Relaxed structures from a DFT study of interstitial F at the Σ11 (113)[1-10] symmetric tilt grain boundary in fluorite NiSi2

They can include metastable forms and reference structures, such as a clean host or a free molecule. Learned potentials proposed many of the starting structures, and made any amorphous part.

A periodic cell (1 F, 42 Ni and 84 Si atoms), relaxed in r2SCAN with the first 21 atoms held:
127
Lattice="5.7128 -6.3158 0 5.7128 6.3158 0 0 0 23.3645" pbc="T T T"
Si 3.197 -3.366 0
Si 7.006 -3.366 0
Si 5.135 -1.866 0
Si 8.944 -1.866 0
Ni 1.745 0.496 0
Ni 5.553 0.496 0
Ni 9.362 0.496 0
Si 5.102 2.95 0
Si 7.039 4.45 0
Si 3.672 -0.09 1.33
Si 7.48 -0.09 1.33
Si 11.289 -0.09 1.33
Ni 3.865 -2.356 1.942
Ni 7.674 -2.356 1.942
Ni 5.769 3.96 1.942
Ni 3.865 -2.356 21.422
Ni 7.674 -2.356 21.422
Ni 5.769 3.96 21.422
Si 3.672 -0.09 22.034
Si 7.48 -0.09 22.034
Si 11.289 -0.09 22.034
Si 1.862 1.623 2.091
Si 5.667 1.624 2.091
Si 9.477 1.623 2.088
Si 5.743 -2.879 3.062
Si 3.838 3.439 3.067
Si 7.646 3.437 3.059
Ni 5.688 -5.234 3.347
Ni 7.593 1.084 3.348
Ni 3.785 1.089 3.361
Si 3.805 -1.181 3.859
Si 7.618 -1.185 3.865
Si 5.709 5.128 3.865
Si 1.883 0.542 4.577
Si 5.7 0.543 4.577
Si 9.504 0.53 4.569
Ni 1.906 -1.713 5.137
Ni 5.718 -1.711 5.138
Ni 9.524 -1.721 5.152
Si 5.695 -4.025 5.347
Si 7.602 2.291 5.349
Si 3.792 2.29 5.366
Si 3.811 -2.286 6.308
Si 7.615 -2.282 6.339
Si 5.724 4.035 6.341
Ni 9.507 1.712 6.533
Ni 1.874 1.729 6.555
Ni 5.708 1.736 6.553
Si 1.911 -0.528 7.106
Si 5.721 -0.518 7.098
Si 9.537 -0.54 7.121
Si 5.694 -5.126 7.843
Si 3.796 1.19 7.798
Si 7.613 1.199 7.835
Ni 3.828 -1.079 8.311
Ni 7.627 -1.066 8.327
Ni 5.744 5.226 8.349
Si 3.766 -3.418 8.573
Si 7.546 -3.423 8.648
Si 5.714 2.869 8.66
Si 9.539 -1.67 9.567
Si 1.951 -1.603 9.607
Si 5.744 -1.598 9.575
Ni 3.741 2.345 9.714
Ni 5.582 -3.936 9.768
Ni 7.64 2.357 9.796
Si 0.098 0.092 10.349
Si 3.897 0.118 10.303
Si 7.703 0.036 10.376
F 7.328 -3.176 11.684
Si 2.636 -2.804 11.681
Si 5 -2.599 11.682
Ni 9.637 -0.686 11.681
Ni 1.973 -0.376 11.683
Ni 5.737 -0.362 11.684
Si 9.946 1.528 11.686
Si 2.601 1.815 11.682
Si 6.343 1.91 11.683
Si 4.481 3.338 11.681
Si 7.703 0.035 12.989
Si 0.097 0.09 13.017
Si 3.898 0.119 13.064
Ni 5.582 -3.938 13.596
Ni 7.643 2.354 13.568
Ni 3.743 2.343 13.651
Si 9.541 -1.672 13.796
Si 1.95 -1.606 13.758
Si 5.742 -1.601 13.791
Si 7.547 -3.425 14.717
Si 5.716 2.868 14.705
Si 3.767 -3.42 14.793
Ni 7.626 -1.07 15.036
Ni 5.743 5.224 15.015
Ni 3.827 -1.082 15.052
Si 5.695 -5.128 15.522
Si 7.614 1.195 15.529
Si 3.797 1.186 15.566
Si 9.537 -0.541 16.243
Si 1.911 -0.53 16.258
Si 5.721 -0.52 16.264
Ni 1.874 1.726 16.809
Ni 5.708 1.733 16.81
Ni 9.507 1.708 16.832
Si 7.615 -2.284 17.025
Si 5.724 4.034 17.024
Si 3.81 -2.289 17.056
Si 5.695 -4.025 18.016
Si 3.792 2.29 17.997
Si 7.602 2.29 18.014
Ni 1.906 -1.714 18.227
Ni 5.717 -1.712 18.224
Ni 9.524 -1.722 18.213
Si 1.883 0.54 18.788
Si 5.7 0.542 18.787
Si 9.505 0.528 18.797
Si 3.806 -1.181 19.505
Si 7.617 -1.185 19.499
Si 5.709 5.13 19.498
Ni 5.689 -5.232 20.018
Ni 3.785 1.089 20.004
Ni 7.593 1.084 20.016
Si 5.741 -2.879 20.302
Si 3.838 3.438 20.296
Si 7.645 3.437 20.304
Si 1.862 1.624 21.273
Si 5.667 1.624 21.272
Si 9.477 1.624 21.275

A periodic cell (1 F, 42 Ni and 84 Si atoms), relaxed in r2SCAN with the first 21 atoms held:
127
Lattice="5.7128 -6.3158 0 5.7128 6.3158 0 0 0 23.3645" pbc="T T T"
Si 3.197 -3.366 0
Si 7.006 -3.366 0
Si 5.135 -1.866 0
Si 8.944 -1.866 0
Ni 1.745 0.496 0
Ni 5.553 0.496 0
Ni 9.362 0.496 0
Si 5.102 2.95 0
Si 7.039 4.45 0
Si 3.672 -0.09 1.33
Si 7.48 -0.09 1.33
Si 11.289 -0.09 1.33
Ni 3.865 -2.356 1.942
Ni 7.674 -2.356 1.942
Ni 5.769 3.96 1.942
Ni 3.865 -2.356 21.422
Ni 7.674 -2.356 21.422
Ni 5.769 3.96 21.422
Si 3.672 -0.09 22.034
Si 7.48 -0.09 22.034
Si 11.289 -0.09 22.034
Si 1.862 1.624 2.09
Si 5.67 1.625 2.091
Si 9.48 1.624 2.091
Si 5.742 -2.88 3.062
Si 3.836 3.434 3.062
Si 7.645 3.433 3.056
Ni 5.689 -5.232 3.35
Ni 3.784 1.083 3.349
Ni 7.594 1.081 3.347
Si 3.808 -1.187 3.864
Si 7.616 -1.188 3.865
Si 5.708 5.13 3.861
Si 1.885 0.534 4.571
Si 5.696 0.529 4.568
Si 9.503 0.53 4.568
Ni 1.903 -1.72 5.13
Ni 5.719 -1.72 5.142
Ni 9.524 -1.722 5.142
Si 7.597 2.287 5.348
Si 5.693 -4.029 5.354
Si 3.789 2.285 5.355
Si 3.808 -2.295 6.313
Si 7.619 -2.29 6.335
Si 5.717 4.021 6.322
Ni 1.881 1.719 6.542
Ni 5.698 1.707 6.534
Ni 9.498 1.716 6.532
Si 5.719 -0.551 7.129
Si 1.899 -0.536 7.101
Si 9.518 -0.535 7.113
Si 5.694 -5.131 7.818
Si 3.793 1.183 7.807
Si 7.606 1.172 7.816
Ni 3.804 -1.092 8.296
Ni 7.628 -1.096 8.337
Ni 5.716 5.23 8.321
Si 3.774 -3.437 8.619
Si 7.584 -3.437 8.637
Si 5.682 2.881 8.604
Si 1.927 -1.656 9.567
Si 5.726 -1.627 9.637
Si 9.548 -1.619 9.593
Ni 5.652 -3.966 9.745
Ni 3.776 2.349 9.724
Ni 7.553 2.35 9.72
Si 3.937 0.031 10.293
Si 0.126 0.057 10.358
Si 7.693 0.11 10.355
Si 4.323 -4.466 11.681
Si 6.581 -3.517 11.683
F 7.575 -2.208 11.684
Ni 2.062 -0.658 11.682
Ni 9.676 -0.46 11.683
Ni 5.748 -0.281 11.684
Si 2.728 1.57 11.683
Si 6.258 1.954 11.681
Si 4.413 3.414 11.684
Si 8.219 3.352 11.683
Si 0.123 0.057 13.01
Si 7.69 0.109 13.014
Si 3.934 0.032 13.075
Ni 5.649 -3.968 13.619
Ni 3.772 2.348 13.643
Ni 7.549 2.348 13.645
Si 5.725 -1.628 13.73
Si 1.926 -1.657 13.799
Si 9.546 -1.62 13.774
Si 3.771 -3.439 14.747
Si 7.581 -3.437 14.729
Si 5.678 2.88 14.761
Ni 7.626 -1.097 15.03
Ni 5.715 5.228 15.044
Ni 3.802 -1.094 15.069
Si 5.692 -5.133 15.547
Si 7.604 1.171 15.55
Si 3.791 1.18 15.559
Si 5.716 -0.552 16.238
Si 1.896 -0.536 16.265
Si 9.516 -0.535 16.252
Ni 1.877 1.718 16.824
Ni 5.695 1.706 16.831
Ni 9.496 1.715 16.833
Si 7.618 -2.292 17.031
Si 5.716 4.02 17.044
Si 3.806 -2.297 17.052
Si 5.69 -4.028 18.01
Si 3.786 2.286 18.009
Si 7.595 2.287 18.016
Ni 1.902 -1.72 18.235
Ni 5.717 -1.72 18.224
Ni 9.523 -1.722 18.223
Si 1.884 0.532 18.795
Si 5.695 0.528 18.797
Si 9.502 0.529 18.797
Si 3.806 -1.186 19.5
Si 7.614 -1.187 19.499
Si 5.706 5.132 19.503
Ni 5.687 -5.231 20.016
Ni 3.782 1.084 20.015
Ni 7.592 1.082 20.019
Si 5.741 -2.881 20.303
Si 3.836 3.434 20.302
Si 7.645 3.432 20.307
Si 1.859 1.625 21.274
Si 5.668 1.625 21.272
Si 9.477 1.626 21.274

A periodic cell (1 F, 42 Ni and 84 Si atoms), relaxed in r2SCAN with the first 21 atoms held:
127
Lattice="5.7128 -6.3158 0 5.7128 6.3158 0 0 0 23.3645" pbc="T T T"
Si 3.197 -3.366 0
Si 7.006 -3.366 0
Si 5.135 -1.866 0
Si 8.944 -1.866 0
Ni 1.745 0.496 0
Ni 5.553 0.496 0
Ni 9.362 0.496 0
Si 5.102 2.95 0
Si 7.039 4.45 0
Si 3.672 -0.09 1.33
Si 7.48 -0.09 1.33
Si 11.289 -0.09 1.33
Ni 3.865 -2.356 1.942
Ni 7.674 -2.356 1.942
Ni 5.769 3.96 1.942
Ni 3.865 -2.356 21.422
Ni 7.674 -2.356 21.422
Ni 5.769 3.96 21.422
Si 3.672 -0.09 22.034
Si 7.48 -0.09 22.034
Si 11.289 -0.09 22.034
Si 1.852 1.626 2.084
Si 5.653 1.628 2.08
Si 9.467 1.627 2.084
Si 5.738 -2.869 3.055
Si 3.836 3.442 3.055
Si 7.641 3.451 3.058
Ni 5.677 -5.221 3.34
Ni 3.769 1.089 3.341
Ni 7.568 1.096 3.332
Si 7.601 -1.172 3.849
Si 3.791 -1.176 3.858
Si 5.7 5.143 3.852
Si 9.481 0.549 4.537
Si 5.675 0.546 4.56
Si 1.87 0.554 4.562
Ni 1.885 -1.687 5.14
Ni 5.703 -1.705 5.133
Ni 9.516 -1.698 5.122
Si 5.67 -4.012 5.334
Si 3.761 2.307 5.335
Si 7.55 2.314 5.325
Si 7.616 -2.255 6.298
Si 3.789 -2.25 6.316
Si 5.697 4.037 6.325
Ni 1.862 1.739 6.527
Ni 5.647 1.734 6.521
Ni 9.444 1.758 6.471
Si 1.884 -0.518 7.134
Si 5.691 -0.507 7.094
Si 9.528 -0.494 7.08
Si 5.615 -5.08 7.725
Si 3.756 1.195 7.824
Si 7.571 1.225 7.778
Ni 3.812 -1.074 8.342
Ni 7.63 -1 8.277
Ni 5.688 5.205 8.328
Si 3.729 -3.457 8.571
Si 7.588 -3.317 8.554
Si 5.65 2.845 8.623
Si 2.002 -1.73 9.602
Si 9.487 -1.642 9.556
Si 5.776 -1.495 9.586
Ni 5.62 -3.73 9.654
Ni 7.547 2.322 9.742
Ni 3.693 2.358 9.757
F 0.898 0.9 10.137
Si 3.931 0.088 10.396
Si 7.769 0.091 10.357
Si 5.9 5.76 10.606
Si 4.385 -4.422 11.683
Si 6.331 -2.917 11.679
Ni 5.902 -0.48 11.711
Ni 9.689 -0.478 11.707
Si 6.32 1.856 11.718
Si 8.263 3.306 11.728
Si 4.46 3.364 11.671
Ni 2.198 -0.689 11.835
Si 2.528 1.852 11.799
Si 7.778 0.064 13.046
Si 0.199 0.087 13.056
Si 4.012 0.074 13.066
Ni 5.696 -3.969 13.632
Ni 3.808 2.36 13.649
Ni 7.593 2.296 13.671
Si 5.794 -1.641 13.792
Si 9.595 -1.627 13.794
Si 1.984 -1.71 13.874
Si 3.817 -3.451 14.761
Si 7.627 -3.45 14.758
Si 5.727 2.874 14.771
Ni 3.88 -1.103 15.076
Ni 7.67 -1.113 15.058
Ni 5.763 5.224 15.054
Si 5.735 -5.134 15.564
Si 7.64 1.15 15.585
Si 3.837 1.17 15.565
Si 1.951 -0.544 16.268
Si 5.766 -0.546 16.283
Si 9.564 -0.544 16.27
Ni 1.918 1.704 16.833
Ni 5.725 1.71 16.844
Ni 9.533 1.711 16.839
Si 3.848 -2.303 17.066
Si 7.652 -2.306 17.056
Si 5.743 4.018 17.057
Si 5.725 -4.033 18.022
Si 3.817 2.285 18.022
Si 7.628 2.286 18.025
Ni 1.934 -1.723 18.233
Ni 5.75 -1.727 18.244
Ni 9.55 -1.724 18.236
Si 1.906 0.527 18.805
Si 5.715 0.525 18.809
Si 9.523 0.527 18.806
Si 3.828 -1.187 19.506
Si 7.639 -1.185 19.511
Si 5.732 5.129 19.507
Ni 5.705 -5.234 20.02
Ni 3.799 1.081 20.02
Ni 7.61 1.084 20.023
Si 5.748 -2.886 20.316
Si 3.842 3.431 20.312
Si 7.65 3.433 20.312
Si 1.873 1.626 21.277
Si 5.681 1.626 21.277
Si 9.491 1.626 21.278

A periodic cell (1 F, 42 Ni and 84 Si atoms), relaxed in r2SCAN with the first 21 atoms held:
127
Lattice="5.7128 -6.3158 0 5.7128 6.3158 0 0 0 23.3645" pbc="T T T"
Si 3.197 -3.366 0
Si 7.006 -3.366 0
Si 5.135 -1.866 0
Si 8.944 -1.866 0
Ni 1.745 0.496 0
Ni 5.553 0.496 0
Ni 9.362 0.496 0
Si 5.102 2.95 0
Si 7.039 4.45 0
Si 3.672 -0.09 1.33
Si 7.48 -0.09 1.33
Si 11.289 -0.09 1.33
Ni 3.865 -2.356 1.942
Ni 7.674 -2.356 1.942
Ni 5.769 3.96 1.942
Ni 3.865 -2.356 21.422
Ni 7.674 -2.356 21.422
Ni 5.769 3.96 21.422
Si 3.672 -0.09 22.034
Si 7.48 -0.09 22.034
Si 11.289 -0.09 22.034
Si 1.863 1.624 2.086
Si 5.676 1.623 2.085
Si 9.475 1.622 2.086
Si 5.743 -2.884 3.045
Si 3.839 3.433 3.05
Si 7.645 3.43 3.05
Ni 5.686 -5.236 3.343
Ni 3.793 1.079 3.34
Ni 7.594 1.084 3.357
Si 3.806 -1.189 3.85
Si 7.618 -1.185 3.848
Si 5.712 5.124 3.855
Si 1.892 0.517 4.542
Si 5.695 0.531 4.567
Si 9.507 0.527 4.562
Ni 1.905 -1.735 5.128
Ni 5.722 -1.726 5.118
Ni 9.527 -1.722 5.126
Si 5.697 -4.037 5.333
Si 3.798 2.283 5.334
Si 7.596 2.276 5.353
Si 3.82 -2.298 6.283
Si 7.623 -2.298 6.287
Si 5.711 4.01 6.313
Ni 1.897 1.696 6.5
Ni 9.511 1.707 6.544
Ni 5.684 1.711 6.554
Si 1.912 -0.559 7.089
Si 9.532 -0.555 7.094
Si 5.71 -0.546 7.081
Si 5.732 -5.179 7.758
Si 3.779 1.157 7.811
Si 7.595 1.165 7.78
Ni 3.827 -1.128 8.309
Ni 7.624 -1.082 8.298
Ni 5.722 5.191 8.323
Si 7.586 -3.416 8.535
Si 3.795 -3.454 8.567
Si 5.664 2.849 8.642
Si 1.928 -1.671 9.535
Si 5.745 -1.618 9.552
Si 9.522 -1.647 9.559
Ni 5.739 -3.99 9.674
Ni 3.657 2.344 9.73
Ni 7.598 2.292 9.752
Si 0.126 0.036 10.338
Si 7.641 0.014 10.349
Si 3.855 0.099 10.312
Si 9.612 1.747 10.928
Ni 2.035 -0.593 11.603
Ni 9.607 -0.482 11.626
Ni 5.719 -0.438 11.628
Si 2.129 1.783 11.57
Si 6.072 1.9 11.6
Si 5.589 -2.892 11.661
Si 4.173 3.361 11.683
Si 8.073 3.407 11.7
Si 0.138 0.06 12.938
Si 3.839 0.125 12.984
Si 7.603 0.101 13.007
Ni 6.452 -4.041 13.347
Ni 3.497 2.371 13.605
Ni 7.265 2.385 13.571
F 4.107 -4.3 13.738
Si 1.87 -1.6 13.741
Si 5.786 -1.606 13.737
Si 9.497 -1.553 13.76
Si 5.468 2.91 14.73
Si 3.403 -3.347 14.858
Si 7.628 -3.298 14.98
Ni 3.823 -1.129 14.98
Ni 5.691 5.256 15.015
Ni 7.62 -0.998 15.087
Si 5.831 -5.09 15.512
Si 3.757 1.168 15.539
Si 7.51 1.233 15.547
Si 1.889 -0.519 16.253
Si 5.679 -0.514 16.268
Si 9.54 -0.453 16.258
Ni 5.653 1.749 16.819
Ni 9.538 1.8 16.775
Ni 1.932 1.73 16.914
Si 5.699 4.062 17.027
Si 3.834 -2.228 17.082
Si 7.634 -2.22 17.123
Si 5.707 -4.006 18.03
Si 7.591 2.307 17.994
Si 3.808 2.322 18.066
Ni 1.901 -1.694 18.223
Ni 5.722 -1.681 18.249
Ni 9.539 -1.664 18.238
Si 1.89 0.542 18.845
Si 5.686 0.568 18.802
Si 9.515 0.585 18.767
Si 3.801 -1.166 19.522
Si 7.622 -1.152 19.531
Si 5.715 5.153 19.516
Ni 5.678 -5.213 20.033
Ni 3.791 1.096 20.05
Ni 7.598 1.112 19.997
Si 5.741 -2.867 20.311
Si 3.84 3.458 20.311
Si 7.643 3.452 20.299
Si 1.859 1.631 21.285
Si 5.68 1.63 21.284
Si 9.472 1.628 21.282

A periodic cell (42 Ni and 84 Si atoms), relaxed in r2SCAN with the first 21 atoms held:
126
Lattice="5.7128 -6.3158 0 5.7128 6.3158 0 0 0 23.3645" pbc="T T T"
Si 3.197 -3.366 0
Si 7.006 -3.366 0
Si 5.135 -1.866 0
Si 8.944 -1.866 0
Ni 1.745 0.496 0
Ni 5.553 0.496 0
Ni 9.362 0.496 0
Si 5.102 2.95 0
Si 7.039 4.45 0
Si 3.672 -0.09 1.33
Si 7.48 -0.09 1.33
Si 11.289 -0.09 1.33
Ni 3.865 -2.356 1.942
Ni 7.674 -2.356 1.942
Ni 5.769 3.96 1.942
Ni 3.865 -2.356 21.422
Ni 7.674 -2.356 21.422
Ni 5.769 3.96 21.422
Si 3.672 -0.09 22.034
Si 7.48 -0.09 22.034
Si 11.289 -0.09 22.034
Si 1.854 1.621 2.092
Si 5.664 1.622 2.09
Si 9.467 1.621 2.09
Si 5.738 -2.883 3.059
Si 3.834 3.436 3.07
Si 7.642 3.431 3.06
Ni 5.676 -5.238 3.35
Ni 3.78 1.083 3.354
Ni 7.581 1.083 3.357
Si 3.794 -1.188 3.859
Si 7.605 -1.188 3.863
Si 5.697 5.122 3.869
Si 1.877 0.524 4.566
Si 5.684 0.536 4.585
Si 9.491 0.526 4.574
Ni 1.892 -1.732 5.141
Ni 5.702 -1.722 5.136
Ni 9.509 -1.722 5.155
Si 5.672 -4.036 5.349
Si 3.775 2.284 5.361
Si 7.575 2.275 5.361
Si 3.8 -2.296 6.307
Si 7.596 -2.29 6.332
Si 5.703 4.017 6.347
Ni 1.862 1.708 6.529
Ni 5.668 1.72 6.573
Ni 9.483 1.698 6.554
Si 1.89 -0.552 7.11
Si 9.51 -0.558 7.131
Si 5.682 -0.541 7.109
Si 5.7 -5.168 7.8
Si 3.75 1.163 7.824
Si 7.565 1.187 7.829
Ni 3.796 -1.117 8.332
Ni 7.584 -1.062 8.335
Ni 5.723 5.191 8.357
Si 3.739 -3.443 8.573
Si 7.523 -3.412 8.604
Si 5.662 2.846 8.686
Si 9.497 -1.666 9.568
Si 1.933 -1.632 9.633
Si 5.687 -1.613 9.62
Ni 5.627 -3.963 9.709
Ni 3.654 2.362 9.707
Ni 7.597 2.315 9.837
Si 3.821 0.16 10.348
Si 0.103 0.044 10.361
Si 7.58 -0.012 10.391
Si 9.559 1.558 10.898
Si 2.638 -2.811 11.742
Si 5.109 -2.828 11.703
Ni 9.573 -0.585 11.656
Ni 1.975 -0.441 11.706
Ni 5.692 -0.393 11.706
Si 4.155 3.301 11.689
Si 6.161 1.941 11.757
Si 2.067 1.854 12.156
Si 5.735 -6.211 12.981
Si 7.676 0.094 13.01
Si 3.851 0.16 13.042
Ni 5.871 -3.916 13.537
Ni 7.595 2.394 13.586
Ni 3.748 2.381 13.724
Si 1.904 -1.579 13.792
Si 5.765 -1.571 13.776
Si 9.544 -1.609 13.788
Si 3.858 -3.433 14.661
Si 5.723 2.907 14.743
Si 7.618 -3.363 14.81
Ni 3.837 -1.087 15.027
Ni 5.722 5.269 15.035
Ni 7.64 -1.034 15.052
Si 5.742 -5.092 15.503
Si 7.632 1.229 15.535
Si 3.825 1.175 15.593
Si 1.924 -0.524 16.256
Si 5.728 -0.512 16.263
Si 9.545 -0.504 16.259
Ni 1.906 1.735 16.836
Ni 5.725 1.741 16.829
Ni 9.548 1.75 16.784
Si 3.828 -2.275 17.026
Si 5.728 4.052 17.032
Si 7.632 -2.257 17.057
Si 5.713 -4.014 18.015
Si 3.816 2.303 18.021
Si 7.637 2.303 17.998
Ni 1.92 -1.706 18.221
Ni 5.726 -1.701 18.227
Ni 9.537 -1.701 18.226
Si 1.898 0.544 18.801
Si 5.713 0.549 18.797
Si 9.526 0.554 18.772
Si 3.815 -1.179 19.503
Si 7.626 -1.173 19.509
Si 5.723 5.138 19.504
Ni 5.697 -5.225 20.018
Ni 3.798 1.091 20.019
Ni 7.617 1.095 20.004
Si 5.743 -2.872 20.303
Si 3.841 3.446 20.303
Si 7.651 3.445 20.299
Si 1.869 1.627 21.276
Si 5.683 1.627 21.272
Si 9.487 1.627 21.277

A periodic cell (1 F, 42 Ni and 84 Si atoms), relaxed in r2SCAN with the first 21 atoms held:
127
Lattice="5.7128 -6.3158 0 5.7128 6.3158 0 0 0 23.3645" pbc="T T T"
Si 3.197 -3.366 0
Si 7.006 -3.366 0
Si 5.135 -1.866 0
Si 8.944 -1.866 0
Ni 1.745 0.496 0
Ni 5.553 0.496 0
Ni 9.362 0.496 0
Si 5.102 2.95 0
Si 7.039 4.45 0
Si 3.672 -0.09 1.33
Si 7.48 -0.09 1.33
Si 11.289 -0.09 1.33
Ni 3.865 -2.356 1.942
Ni 7.674 -2.356 1.942
Ni 5.769 3.96 1.942
Ni 3.865 -2.356 21.422
Ni 7.674 -2.356 21.422
Ni 5.769 3.96 21.422
Si 3.672 -0.09 22.034
Si 7.48 -0.09 22.034
Si 11.289 -0.09 22.034
Si 1.863 1.628 2.088
Si 5.671 1.627 2.088
Si 9.478 1.627 2.088
Si 7.645 3.435 3.05
Si 5.743 -2.875 3.052
Si 3.839 3.437 3.054
Ni 5.688 -5.225 3.345
Ni 3.787 1.086 3.346
Ni 7.593 1.087 3.347
Si 5.707 5.138 3.849
Si 3.806 -1.181 3.855
Si 7.617 -1.18 3.854
Si 1.887 0.541 4.559
Si 5.698 0.543 4.571
Si 9.504 0.538 4.561
Ni 1.897 -1.715 5.112
Ni 5.719 -1.71 5.125
Ni 9.53 -1.714 5.124
Si 5.694 -4.015 5.342
Si 3.797 2.297 5.344
Si 7.599 2.296 5.348
Si 3.807 -2.291 6.287
Si 7.623 -2.271 6.31
Si 5.716 4.035 6.317
Ni 1.888 1.738 6.523
Ni 5.702 1.731 6.54
Ni 9.501 1.728 6.525
Si 1.884 -0.52 7.064
Si 5.72 -0.523 7.093
Si 9.525 -0.519 7.08
Si 5.702 -5.125 7.788
Si 3.794 1.212 7.8
Si 7.605 1.218 7.836
Ni 3.792 -1.083 8.241
Ni 7.628 -1.061 8.296
Ni 5.714 5.245 8.309
Si 3.792 -3.425 8.61
Si 7.58 -3.412 8.601
Si 5.68 2.896 8.623
Si 1.931 -1.594 9.549
Si 5.727 -1.641 9.554
Si 9.529 -1.56 9.552
Ni 5.674 -3.984 9.713
Ni 3.747 2.396 9.728
Ni 7.568 2.431 9.756
Si 3.814 0.055 10.211
Si 0.162 0.085 10.338
Si 7.792 0.115 10.356
Si 4.445 -4.481 11.684
Si 6.401 -3.055 11.682
Si 2.742 -2.862 11.68
Ni 6.042 -0.85 11.687
Ni 2.093 -0.513 11.682
Ni 9.713 -0.431 11.683
F 5.545 1.16 11.662
Si 2.555 1.819 11.684
Si 6.297 2.607 11.689
Si 4.253 3.61 11.682
Si 0.162 0.083 13.028
Si 7.788 0.114 13.013
Si 3.825 0.052 13.15
Ni 3.751 2.39 13.635
Ni 7.569 2.428 13.61
Ni 5.676 -3.986 13.653
Si 1.936 -1.594 13.813
Si 5.731 -1.645 13.815
Si 9.531 -1.564 13.812
Si 5.682 2.892 14.744
Si 3.793 -3.427 14.756
Si 7.584 -3.416 14.763
Ni 3.795 -1.086 15.122
Ni 7.631 -1.066 15.07
Ni 5.717 5.24 15.054
Si 7.607 1.213 15.53
Si 5.704 -5.13 15.577
Si 3.796 1.207 15.564
Si 1.887 -0.523 16.301
Si 5.722 -0.524 16.271
Si 9.528 -0.52 16.285
Ni 1.889 1.733 16.841
Ni 5.702 1.728 16.824
Ni 9.501 1.726 16.84
Si 5.718 4.032 17.048
Si 3.808 -2.293 17.078
Si 7.625 -2.276 17.056
Si 5.695 -4.016 18.021
Si 3.798 2.295 18.02
Si 7.599 2.295 18.017
Ni 5.72 -1.711 18.24
Ni 9.532 -1.716 18.24
Ni 1.898 -1.717 18.254
Si 1.888 0.538 18.806
Si 5.698 0.54 18.794
Si 9.505 0.536 18.803
Si 3.807 -1.18 19.509
Si 7.618 -1.18 19.509
Si 5.707 5.138 19.515
Ni 5.689 -5.225 20.02
Ni 3.788 1.086 20.019
Ni 7.594 1.087 20.017
Si 5.742 -2.877 20.311
Si 3.839 3.435 20.31
Si 7.645 3.433 20.314
Si 1.863 1.628 21.276
Si 5.672 1.628 21.276
Si 9.478 1.628 21.276

A periodic cell (1 F, 42 Ni and 84 Si atoms), relaxed in r2SCAN with the first 21 atoms held:
127
Lattice="5.7128 -6.3158 0 5.7128 6.3158 0 0 0 23.3645" pbc="T T T"
Si 3.197 -3.366 0
Si 7.006 -3.366 0
Si 5.135 -1.866 0
Si 8.944 -1.866 0
Ni 1.745 0.496 0
Ni 5.553 0.496 0
Ni 9.362 0.496 0
Si 5.102 2.95 0
Si 7.039 4.45 0
Si 3.672 -0.09 1.33
Si 7.48 -0.09 1.33
Si 11.289 -0.09 1.33
Ni 3.865 -2.356 1.942
Ni 7.674 -2.356 1.942
Ni 5.769 3.96 1.942
Ni 3.865 -2.356 21.422
Ni 7.674 -2.356 21.422
Ni 5.769 3.96 21.422
Si 3.672 -0.09 22.034
Si 7.48 -0.09 22.034
Si 11.289 -0.09 22.034
Si 1.849 1.627 2.087
Si 5.653 1.627 2.086
Si 9.463 1.627 2.083
Si 3.832 3.438 3.049
Si 5.737 -2.866 3.051
Si 7.639 3.448 3.054
Ni 5.668 -5.22 3.341
Ni 3.764 1.091 3.348
Ni 7.569 1.096 3.339
Si 7.589 -1.171 3.847
Si 5.69 5.143 3.848
Si 3.783 -1.173 3.852
Si 9.478 0.549 4.549
Si 1.862 0.552 4.566
Si 5.673 0.554 4.566
Ni 1.872 -1.695 5.128
Ni 5.692 -1.692 5.127
Ni 9.494 -1.707 5.106
Si 5.664 -3.996 5.324
Si 3.756 2.304 5.347
Si 7.553 2.31 5.332
Si 7.594 -2.273 6.307
Si 3.775 -2.235 6.298
Si 5.679 4.042 6.307
Ni 1.846 1.744 6.524
Ni 5.654 1.741 6.539
Ni 9.457 1.756 6.505
Si 9.478 -0.513 7.05
Si 1.851 -0.503 7.105
Si 5.675 -0.512 7.1
Si 5.635 -5.047 7.757
Si 3.739 1.226 7.829
Si 7.57 1.176 7.776
Ni 7.611 -1.068 8.294
Ni 3.763 -1.023 8.312
Ni 5.643 5.231 8.296
Si 3.633 -3.359 8.542
Si 7.534 -3.396 8.614
Si 5.644 2.874 8.634
Si 1.908 -1.76 9.54
Ni 5.492 -3.741 9.649
Si 9.485 -1.675 9.578
Si 5.724 -1.499 9.575
Ni 7.529 2.262 9.729
Ni 3.714 2.358 9.783
Si 11.049 0.313 10.045
F 1.241 0.554 10.327
Si 3.98 0.091 10.403
Si 7.758 0.057 10.355
Si 6.356 -2.941 11.64
Ni 5.932 -0.49 11.721
Ni 9.743 -0.482 11.697
Si 6.311 1.852 11.725
Si 8.26 3.319 11.674
Si 4.492 3.405 11.697
Si 4.418 -4.423 11.757
Ni 2.308 -0.702 11.869
Si 2.569 1.912 11.853
Si 7.814 0.077 13.037
Si 0.221 0.038 13.057
Si 4.058 0.112 13.077
Ni 5.724 -3.971 13.627
Ni 7.607 2.317 13.653
Ni 3.839 2.394 13.683
Si 5.818 -1.645 13.789
Si 9.626 -1.6 13.806
Si 1.985 -1.702 13.868
Si 3.836 -3.44 14.743
Si 7.642 -3.437 14.764
Si 5.757 2.886 14.785
Ni 3.892 -1.092 15.068
Ni 7.688 -1.097 15.057
Ni 5.776 5.226 15.094
Si 5.756 -5.138 15.549
Si 3.851 1.181 15.576
Si 7.648 1.166 15.575
Si 1.969 -0.536 16.275
Si 5.78 -0.538 16.279
Si 9.571 -0.538 16.286
Ni 1.927 1.714 16.837
Ni 9.548 1.72 16.823
Ni 5.739 1.715 16.852
Si 3.855 -2.295 17.058
Si 7.661 -2.296 17.057
Si 5.75 4.022 17.074
Si 5.733 -4.028 18.02
Si 3.827 2.29 18.026
Si 7.643 2.29 18.023
Ni 1.946 -1.72 18.238
Ni 5.755 -1.721 18.241
Ni 9.553 -1.721 18.249
Si 1.912 0.531 18.805
Si 5.722 0.53 18.811
Si 9.53 0.534 18.799
Si 3.835 -1.184 19.509
Si 7.642 -1.182 19.514
Si 5.739 5.132 19.51
Ni 5.709 -5.232 20.02
Ni 3.805 1.084 20.022
Ni 7.619 1.086 20.021
Si 5.749 -2.884 20.312
Si 3.843 3.433 20.316
Si 7.654 3.436 20.312
Si 1.877 1.628 21.277
Si 5.687 1.628 21.277
Si 9.496 1.627 21.279
